Relaxed structures: amorphous Zn59Ga30Hf11 oxide

A learned potential made each cell by melting and quenching, and DFT then relaxed it at 0 K.

A cell of the glass, with its volume free (Ga14Hf5O58Zn27), relaxed in r2SCAN+rVV10:
104
Lattice="10.7419 0 0 0 10.7419 0 0 0 10.7419" pbc="T T T"
O 6.135 6.764 0.142
O 7.743 3.477 0.252
O 4.943 4.391 0.479
Ga 1.402 7.635 0.535
O 4.822 1.302 0.6
O 7.758 0.211 0.711
Ga 9.241 9.716 0.796
Zn 0.782 4.145 0.991
O 3.075 6.981 1.039
Hf 8.895 1.875 1.123
Zn 6.731 5.08 1.072
O 0.206 6.105 1.149
O 8.562 8.085 1.128
Zn 5.934 10.562 1.193
Zn 6.724 7.941 1.505
O 10.17 0.339 1.65
Zn 3.321 2.255 1.558
Ga 3.706 5.297 1.568
O 2.491 3.983 1.773
O 0.611 8.726 1.804
Zn 1.266 10.572 1.997
O 10.343 3.069 2.079
O 3.314 10.073 2.062
Zn 9.47 6.775 2.165
O 7.949 5.572 2.561
Zn 3.918 8.249 2.551
O 5.923 9.194 2.671
O 7.628 2.421 2.804
O 4.627 6.316 2.815
O 1.99 1.336 2.96
Zn 8.893 3.927 3.045
O 4.491 2.19 3.242
Zn 0.382 8.11 3.568
Zn 0.889 2.692 3.754
Hf 3.602 0.422 3.866
O 9.326 7.308 4.114
Hf 6.183 2.476 4.279
O 1.525 6.758 4.302
O 6.359 4.576 4.455
Ga 5.063 5.915 4.505
Ga 7.894 6.106 4.472
O 3.868 9.024 4.475
O 10.019 4.413 4.586
O 5.536 0.484 4.779
O 6.401 7.222 4.772
Hf 6.006 9.221 4.839
O 2.021 3.835 4.924
O 0.582 9.453 5.073
O 10.533 1.823 5.234
Ga 0.92 5.266 5.165
Zn 2.296 8.17 5.336
O 7.837 9.742 5.262
Zn 9.448 8.767 5.501
O 2.668 0.512 5.66
O 7.735 2.341 5.663
Ga 9.378 3.157 5.846
O 3.94 5.929 5.939
O 5.149 3.069 6.124
Zn 3.382 3.865 6.224
O 8.202 5.411 6.189
Hf 0.694 0.4 6.304
Zn 7.952 0.578 6.426
Zn 6.427 4.557 6.684
O 0.556 5.482 6.997
O 5.299 8.943 7.002
Zn 3.571 10.181 7.057
O 9.817 7.885 7.222
O 2.821 8.255 7.177
O 9.614 10.68 7.198
Ga 9.538 6.052 7.307
Ga 4.431 7.122 7.334
Zn 5.494 1.909 7.627
O 9.306 3.462 7.677
O 1.109 2.023 7.752
O 5.941 6.077 7.864
O 6.8 0.583 7.984
O 1.321 10.236 8.064
O 3.99 0.835 8.344
O 3.195 3.827 8.273
Ga 9.297 9.271 8.359
Zn 1.874 5.416 8.563
Ga 1.67 8.538 8.623
Ga 6.145 9.758 8.587
Ga 2.695 2.089 8.746
Ga 10.648 2.943 8.794
O 6.112 3.418 8.779
O 7.631 8.718 8.859
O 8.704 5.751 9.005
O 3.601 6.47 8.952
Zn 7.976 3.827 9.059
Zn 4.754 4.843 9.187
Zn 7.119 6.91 9.195
O 0.88 7.088 9.464
Zn 0.573 0.405 9.786
O 0.637 4.327 9.764
O 10.192 9.567 9.941
O 9.889 1.848 10.056
Zn 10.154 5.947 10.154
O 5.204 9.452 10.174
Zn 4.277 7.708 10.345
O 2.448 9.002 10.258
O 2.159 1.42 10.435
Zn 5.903 2.653 10.637
Zn 3.542 10.636 10.565

A cell of the glass, with its volume free (Ga14Hf5O58Zn27), relaxed in r2SCAN+rVV10:
104
Lattice="10.7427 0 0 0 10.7427 0 0 0 10.7427" pbc="T T T"
Ga 7.636 8.54 0.035
O 9.474 1.9 0.122
Zn 2.359 9.943 0.242
O 10.33 4.499 0.449
O 2.372 5.68 0.605
Zn 8.172 0.533 0.654
Hf 4.705 1.098 0.675
Zn 6.825 3.375 0.919
O 0.506 7.543 1.026
O 3.175 8.305 1.026
Zn 9.751 6.222 1.098
Zn 4.188 5.061 1.227
Zn 10.461 9.271 1.531
O 8.448 9.39 1.503
O 2.942 0.65 1.589
O 4.833 3.004 1.677
Zn 9.993 3.012 1.738
O 5.8 10.55 1.875
Ga 2.1 7.042 1.975
Zn 4.556 9.056 2.124
O 8.157 3.574 2.277
O 8.95 6.543 2.794
O 5.843 5.159 2.899
O 3.488 6.044 2.912
Ga 1.826 0.882 2.997
O 0.55 2.237 2.993
O 6.115 8.053 3.024
O 8.404 0.739 3.069
O 0.655 10.133 3.108
Hf 7.247 9.75 3.24
Zn 7.722 5.253 3.272
Ga 5.045 3.513 3.432
Ga 5.099 6.711 3.691
Zn 7.925 2.4 3.845
O 0.768 4.755 3.8
O 1.386 7.184 3.753
O 3.529 9.04 3.797
Zn 10.352 6.365 4.011
Zn 9.902 0.088 4.22
Zn 1.653 8.966 4.394
O 8.856 9.127 4.427
O 2.954 0.973 4.527
O 6.137 2.535 4.499
O 3.711 3.881 4.647
Ga 0.238 3.138 4.664
Hf 2.399 5.487 4.721
O 6.045 10.486 4.762
Ga 4.17 10.316 4.903
O 9.155 3.557 4.991
O 4.523 6.676 5.428
O 10.632 1.382 5.526
O 6.908 5.279 5.515
Zn 2.987 2.48 5.815
O 9.545 6.459 5.82
O 1.476 3.818 6.043
Ga 8.787 8.182 5.982
Zn 5.984 3.561 6.056
O 1.406 9.371 6.231
O 1.966 6.385 6.483
O 6.976 8.29 6.473
Hf 8.637 4.766 6.604
Ga 6.128 6.622 6.643
Ga 6.444 10.164 6.586
Zn 9.093 1.759 6.716
O 4.417 9.598 6.652
O 8.267 10.7 6.701
Zn 1.098 0.425 6.791
Zn 3.529 7.804 6.949
O 7.67 2.971 7.274
O 2.745 1.324 7.365
Zn 0.98 8.014 7.496
Ga 1.072 5.004 7.574
O 9.696 8.509 7.62
O 5.061 3.744 7.687
O 5.922 0.756 7.818
O 10.115 4.13 7.909
O 7.648 6.01 7.937
O 4.854 6.691 8.019
Zn 4.066 0.072 8.177
O 10.409 0.759 8.26
Ga 9.113 10.145 8.255
O 2.464 4.496 8.74
Ga 4.231 5.085 8.698
O 0.41 6.465 8.663
Zn 9.281 6.873 8.713
Zn 2.776 2.522 8.849
Hf 6.265 2.464 8.849
O 2.644 8.181 8.844
Zn 9.325 3.715 9.714
O 8.109 9.998 9.731
O 4.447 2.286 9.762
Zn 6.773 5.97 9.843
O 7.421 3.945 9.875
Zn 4.317 8.279 9.875
Ga 0.175 1.104 10.051
Zn 1.584 7.092 10.092
O 4.08 10.356 10.053
O 1.484 2.34 10.243
O 5.078 5.11 10.318
O 8.522 6.925 10.468
O 6.007 7.814 10.523
O 6.647 1.553 10.737
Zn 1.433 4.174 10.729
O 0.512 10.184 10.711

A cell of the glass, with its volume free (Ga14Hf5O58Zn27), relaxed in r2SCAN+rVV10:
104
Lattice="10.7364 0 0 0 10.7364 0 0 0 10.7364" pbc="T T T"
Hf 2.079 2.838 0.077
O 6.063 4.203 0.126
O 7.371 7.116 0.051
O 7.935 2.229 0.528
Ga 1.022 6.637 0.709
O 1.777 8.377 0.681
Ga 6.65 10.697 0.938
O 3.008 0.554 1.184
O 3.531 3.831 1.203
O 10.513 0.336 1.268
Ga 5.999 7.583 1.296
O 4.677 6.299 1.427
Ga 8.81 6.711 1.375
O 5.44 9.316 1.405
Zn 1.403 10.125 1.531
Zn 5.323 3.073 1.571
O 1.071 2.856 1.836
O 5.743 1.231 2.042
Zn 7.959 3.492 2.045
O 9.067 5.013 2.08
O 1.333 5.921 2.347
Zn 0.061 4.359 2.611
O 7.298 7.183 2.641
Zn 4.287 10.583 2.577
Zn 3.357 5.614 2.718
O 9.987 7.754 2.668
O 7.937 10.435 2.67
Ga 9.566 0.663 2.764
Zn 2.501 2.666 3.043
O 6.237 3.944 3.199
O 8.681 2.232 3.349
Zn 8.368 8.677 3.408
O 1.652 9.647 3.412
Zn 6.941 1.293 3.587
O 3.115 7.301 3.744
Hf 1.088 7.665 3.651
Zn 6.885 5.688 3.877
O 3.798 1.695 4.038
O 3.069 4.244 4.156
O 10.43 0.656 4.419
O 4.689 9.77 4.366
Zn 4.856 3.434 4.513
O 0.179 3.944 4.531
Ga 4.384 8.028 4.807
Zn 9.857 2.435 4.956
O 1.001 6.209 5.146
O 5.734 6.794 5.134
Ga 1.032 10.358 5.088
O 8.157 8.823 5.336
O 6.338 1.174 5.379
Ga 1.767 4.435 5.527
O 0.624 8.562 5.487
O 8.111 5.533 5.554
Zn 9.992 5.518 5.624
Hf 4.342 0.622 5.656
Zn 7.078 10.227 5.977
O 2.417 0.099 6.239
O 5.553 4.05 6.199
Zn 7.419 7.248 6.33
Zn 7.416 3.81 6.423
Zn 9.751 8.91 6.544
Zn 4.746 5.895 6.641
O 3.762 7.888 6.618
O 9.003 2.797 6.651
Zn 1.87 7.17 6.662
O 2.868 5.278 6.863
O 1.071 3.186 6.966
O 4.05 2.001 7.147
O 10.727 10.523 7.089
O 5.259 10.224 7.246
Zn 9.325 0.971 7.537
Zn 2.167 1.781 7.578
O 10.718 5.501 7.591
O 7.77 10.635 7.792
Ga 4.863 3.462 7.938
O 8.976 7.83 7.91
Zn 1.587 9.857 7.916
O 6.482 7.82 7.984
Ga 4.761 8.544 8.084
Hf 10.127 3.662 8.271
Ga 6.206 0.668 8.417
O 6.463 2.512 8.42
O 1.352 7.929 8.425
Zn 1.949 4.916 8.521
O 5.414 5.256 8.5
Zn 10.355 6.955 8.84
O 8.335 4.556 8.911
O 3.264 9.596 9.013
Zn 7.138 6.181 9.063
Zn 7.868 8.919 9.074
O 9.763 1.903 9.15
O 3.51 3.706 9.343
O 2.2 1.277 9.484
O 4.425 7.398 9.632
O 0.753 3.877 9.803
Ga 2.657 7.944 9.836
Ga 7.354 3.291 9.894
O 5.426 0.501 10.075
Ga 3.616 0.246 10.198
O 2.324 6.005 10.23
Hf 4.411 5.349 10.363
O 7.96 10.147 10.51
Zn 9.294 0.841 10.624
O 10.113 6.688 10.721

A cell of the glass, with its volume free (Ga12Hf5O54Zn26), relaxed in r2SCAN+rVV10:
97
Lattice="10.4549 0 0 0 10.4549 0 0 0 10.4549" pbc="T T T"
O 8.597 6.329 0.037
Ga 2.185 3.049 0.132
O 3.648 9.823 0.107
Ga 4.624 5.158 0.164
Hf 10.207 7.507 0.352
O 1.485 1.306 0.541
Hf 7.606 9.552 0.627
O 5.863 3.933 0.693
O 6.822 0.913 0.886
O 8.799 3.056 0.923
Zn 8.52 4.896 1.192
O 4.098 6.567 1.226
O 0.883 9.09 1.196
O 9.254 0.419 1.441
O 6.068 8.555 1.513
O 0.685 6.427 1.782
Hf 2.578 10.409 1.76
O 8.758 8.335 1.912
O 1.829 3.506 1.972
Ga 8.086 1.751 2.111
Zn 0.417 2.059 2.143
Zn 6.262 3.989 2.626
Ga 9.993 9.647 2.729
O 3.859 1.185 2.774
O 3.148 8.735 2.769
O 7.801 5.17 2.89
Zn 7.483 7.137 2.944
Ga 1.728 7.536 2.914
Zn 0.927 4.908 2.983
O 1.079 0.444 3.163
Zn 4.148 6.02 3.206
Zn 5.057 8.585 3.212
O 6.759 2.175 3.341
Zn 3.152 2.99 3.314
O 9.497 2.682 3.426
O 4.637 4.188 3.572
O 5.708 6.897 3.83
O 0.452 8.439 3.91
Ga 5.321 1.186 3.976
O 2.346 6.097 3.955
O 8.89 0.002 4.126
Zn 8.639 4.267 4.448
O 5.649 9.894 4.565
O 10.334 5.378 4.697
O 8.061 7.652 4.767
Ga 9.674 1.506 4.867
O 2.167 3.49 4.927
Zn 1.314 9.877 5.002
Zn 9.888 7.284 5.132
Zn 7.543 9.468 5.091
Zn 5.144 3.947 5.432
O 4.627 2.021 5.459
Ga 1.604 5.087 5.643
O 7.101 4.512 5.662
Zn 6.749 6.521 5.714
O 0.772 1.111 5.824
Zn 2.733 1.87 5.869
O 2.603 8.94 5.999
Zn 4.49 9.075 6.07
O 8.745 2.308 6.247
O 5.327 7.439 6.617
O 10.418 8.241 6.741
O 2.44 6.138 6.996
O 0.53 4.32 7.132
O 7.602 9.822 7.061
Zn 7.152 3.25 7.176
O 4.83 4.518 7.278
Zn 9.343 5.201 7.256
Zn 0.576 2.354 7.418
O 8.117 6.604 7.432
Zn 8.529 0.952 7.605
Ga 4.329 6.334 7.669
Hf 1.75 8.186 7.685
O 4.406 10.34 7.66
O 2.478 2.003 7.801
Zn 8.809 8.363 7.842
Ga 6.134 10.37 8.125
Zn 3.875 3.247 8.272
O 6.656 1.706 8.429
O 8.261 4.098 8.609
Zn 1.458 5.254 8.742
O 1.596 9.91 8.699
O 9.859 1.486 8.834
O 3.487 7.674 8.788
Ga 3.141 0.488 8.923
Zn 7.352 5.874 9.065
O 0.726 7.008 9.156
O 5.515 6.278 9.381
O 6.331 9.13 9.5
Ga 9.413 3.088 9.652
O 3.119 4.526 9.73
O 9.149 9.073 9.705
O 0.632 3.819 9.844
O 3.873 2.017 9.919
Zn 0.206 0.037 10.002
Zn 5.811 2.156 10.298
Hf 4.704 8.115 10.385

A cell of the glass, with its volume free (Ga14Hf5O57Zn26), relaxed in r2SCAN+rVV10:
102
Lattice="10.7529 0 0 0 10.7529 0 0 0 10.7529" pbc="T T T"
Zn 3.651 0.516 0.006
O 0.186 1.941 0.084
Ga 1.816 2.911 0.23
Ga 0.177 5.537 0.376
Zn 5.874 5.727 0.387
O 10.436 7.311 0.391
Hf 3.811 8.348 0.51
Hf 8.404 7.235 0.711
O 4.584 4.37 0.849
Zn 6.731 10.136 0.994
O 1.482 4.485 1.185
O 3.042 2.019 1.289
O 9.326 5.221 1.294
Zn 9.825 0.843 1.424
Ga 4.921 2.526 1.544
O 0.238 9.989 1.517
O 3.072 10.04 1.518
O 5.468 8.752 1.692
O 6.997 6.281 1.912
O 2.928 7.101 1.929
O 8.262 8.912 1.894
O 5.652 0.76 2.124
Zn 3.436 5.16 2.282
Ga 1.751 10.725 2.65
Zn 1.184 3.088 2.739
O 8.352 0.976 2.782
O 5.994 3.104 2.944
O 0.514 1.352 2.964
Zn 10.333 8.858 2.977
Ga 9.543 5.382 3.078
Zn 5.785 7.456 3.051
Zn 4.534 10.253 3.103
Zn 6.535 4.862 3.336
Ga 6.717 1.49 3.618
O 4.859 5.828 3.594
O 9.795 7.135 3.623
O 2.696 3.903 3.659
Ga 2.64 7.698 3.675
Zn 7.764 9.581 3.658
O 0.029 4.277 3.762
O 1.492 9.168 3.829
O 3.119 0.709 4.046
Zn 9.694 1.074 4.178
O 4.168 8.61 4.215
O 8.191 5.219 4.416
O 6.952 7.898 4.65
O 9.515 9.872 4.639
O 6.289 10.449 4.653
Zn 3.503 2.473 4.788
Ga 1.417 4.657 4.924
O 2.28 6.357 4.951
Ga 8.523 7.03 5.039
O 7.012 2.082 5.379
Zn 4.305 5.542 5.413
Zn 2.417 10.195 5.439
O 9.719 2.368 5.522
O 4.611 3.667 5.823
Zn 9.136 4.13 5.849
Hf 5.393 8.718 5.896
O 1.888 3.183 6.155
O 0.839 0.24 6.256
Ga 0.473 1.977 6.389
O 0.171 5.117 6.419
Zn 7.156 0.433 6.47
O 9.283 7.693 6.52
O 4.967 6.928 6.613
Hf 10.14 9.494 6.552
Ga 6.151 3.17 6.653
Zn 1.212 6.809 6.667
O 3.779 9.778 6.759
O 1.178 8.612 6.941
O 7.621 4.334 7.018
O 6.283 9.478 7.523
O 8.734 10.648 7.47
O 6.05 1.588 7.88
O 2.51 5.808 7.861
Hf 1.323 4.259 8.022
Zn 4.671 0.087 8.219
O 0.172 2.405 8.172
Zn 2.417 9.307 8.241
Zn 4.338 6.188 8.3
O 5.46 4.513 8.467
Ga 7.305 4.771 8.759
O 2.728 0.415 9.022
Zn 0.864 0.831 9.139
Zn 6.141 8.459 9.195
O 10.568 9.935 9.165
Ga 8.727 10.07 9.245
O 2.542 3.342 9.366
O 10.748 4.777 9.463
Ga 6.819 1.754 9.599
Zn 9.756 3.042 9.688
O 7.901 3.229 9.654
Zn 4.38 3.612 9.71
O 2.326 8.405 9.931
O 7.93 8.575 9.94
O 7.489 6.048 9.995
O 4.887 7.074 9.986
O 4.976 9.885 10.062
O 7.898 0.501 10.442
O 5.229 2.004 10.482
Zn 0.638 8.93 10.674

A cell of the glass, with its volume free (Ga14Hf5O58Zn27), relaxed in r2SCAN+rVV10:
104
Lattice="10.8034 0 0 0 10.8034 0 0 0 10.8034" pbc="T T T"
O 6.535 4.176 0.028
O 7.59 9.547 0.339
O 7.547 1.292 0.528
Zn 4.961 3.209 0.742
O 1.574 6.847 0.716
O 0.247 0.177 0.782
Zn 4.464 9.427 0.785
O 3.825 4.824 0.971
Hf 8.147 4.825 1.018
Ga 5.181 6.111 1.157
Zn 9.567 9.73 1.162
Zn 9.174 1.931 1.336
Zn 10.56 6.963 1.265
O 2.58 9.622 1.451
Zn 2.165 3.792 1.618
Ga 6.958 10.712 1.722
O 5.126 0.109 1.804
O 2.631 1.833 1.948
O 4.323 7.629 2.036
Ga 2.418 7.817 1.988
O 6.726 5.789 2.141
Ga 1.09 0.885 2.309
O 9.674 5.622 2.286
O 10.633 2.218 2.599
O 5.257 2.829 2.636
O 8.386 3.439 2.564
O 8.616 0.107 2.713
Ga 4.218 1.339 2.806
O 9.857 8.497 2.755
O 6.647 9.184 3.045
O 1.34 4.401 3.194
Hf 10.2 4.015 3.557
O 1.526 7.434 3.566
Zn 6.781 3.227 3.653
Ga 5.136 8.31 3.69
Ga 8.345 9.275 3.799
Zn 7.292 6.243 3.912
O 0.876 0.11 3.981
Ga 10.306 7.302 4.146
Zn 9.761 0.925 4.284
O 3.673 9.169 4.405
Zn 1.866 5.691 4.481
O 3.974 1.073 4.631
O 8.42 7.61 4.699
O 5.641 6.947 4.788
Zn 1.617 9.142 4.794
O 7.186 4.61 4.982
O 10.448 5.564 4.968
Zn 2.023 1.206 5.203
O 9.606 2.717 5.161
O 6.795 1.887 5.374
O 8.868 10.302 5.393
O 0.245 8.029 5.743
Ga 5.019 2.115 5.812
O 1.633 2.926 5.808
Zn 5.552 5.365 5.945
O 4.445 3.82 6.007
O 6.163 9.502 6.042
Zn 8.008 3.332 6.206
Hf 4.19 9.951 6.205
Zn 7.259 0.236 6.33
O 2.281 5.721 6.316
O 2.14 10.423 6.369
Zn 7.09 7.776 6.45
Zn 9.52 8.854 6.613
Zn 10.772 2.894 6.776
Ga 2.766 4.007 6.809
Ga 10.523 6.143 6.835
O 4.661 0.923 7.191
O 8.883 6.978 7.25
O 3.901 8.393 7.35
O 6.147 6.327 7.54
O 10.235 4.489 7.689
Zn 2.473 7.13 7.705
O 7.518 3.61 8.022
Zn 1.309 10.684 8.057
O 0.107 1.596 8.234
Zn 7.889 5.541 8.247
O 10.165 9.688 8.22
O 0.671 6.783 8.353
O 7.498 0.707 8.489
O 2.85 3.384 8.499
Zn 9.385 0.586 8.579
O 7.136 8.554 8.581
Zn 3.919 1.718 8.8
Hf 5.154 7.59 8.829
O 3.589 6.442 9.197
Ga 0.087 8.267 9.234
O 1.704 9.136 9.363
Zn 1.348 2.573 9.493
Ga 6.74 10.104 9.531
Zn 10.269 4.562 9.625
O 2.345 0.898 9.652
Hf 7.173 2.576 9.733
O 4.964 9.567 9.764
O 5.278 2.027 10.044
O 8.733 5.861 10.123
Zn 2.447 5.487 10.31
Zn 7.922 7.694 10.266
O 9.046 3.273 10.598
O 5.983 7.02 10.593
O 1.111 4.079 10.681
O 9.867 8.207 10.74
Ga 1.809 10.324 10.732
